Relaxed crystal structures

LuNbN2 (Pnma), relaxed in r2SCAN:
{"group": "Pnma", "cell": {"a": 5.592, "b": 3.172, "c": 10.892}, "sites": [["Lu", "4c", 0.0886, 0.25, 0.1362], ["Nb", "4c", 0.4153, 0.25, 0.8879], ["N", "4c", 0.1593, 0.25, 0.7579], ["N", "4c", 0.2558, 0.25, 0.5]]}

MgHfN2 (Pnma), relaxed in r2SCAN:
{"group": "Pnma", "cell": {"a": 5.427, "b": 3.064, "c": 10.467}, "sites": [["Hf", "4c", 0.0915, 0.25, 0.1435], ["Mg", "4c", 0.4009, 0.25, 0.9003], ["N", "4c", 0.1424, 0.25, 0.7547], ["N", "4c", 0.2709, 0.25, 0.5027]]}
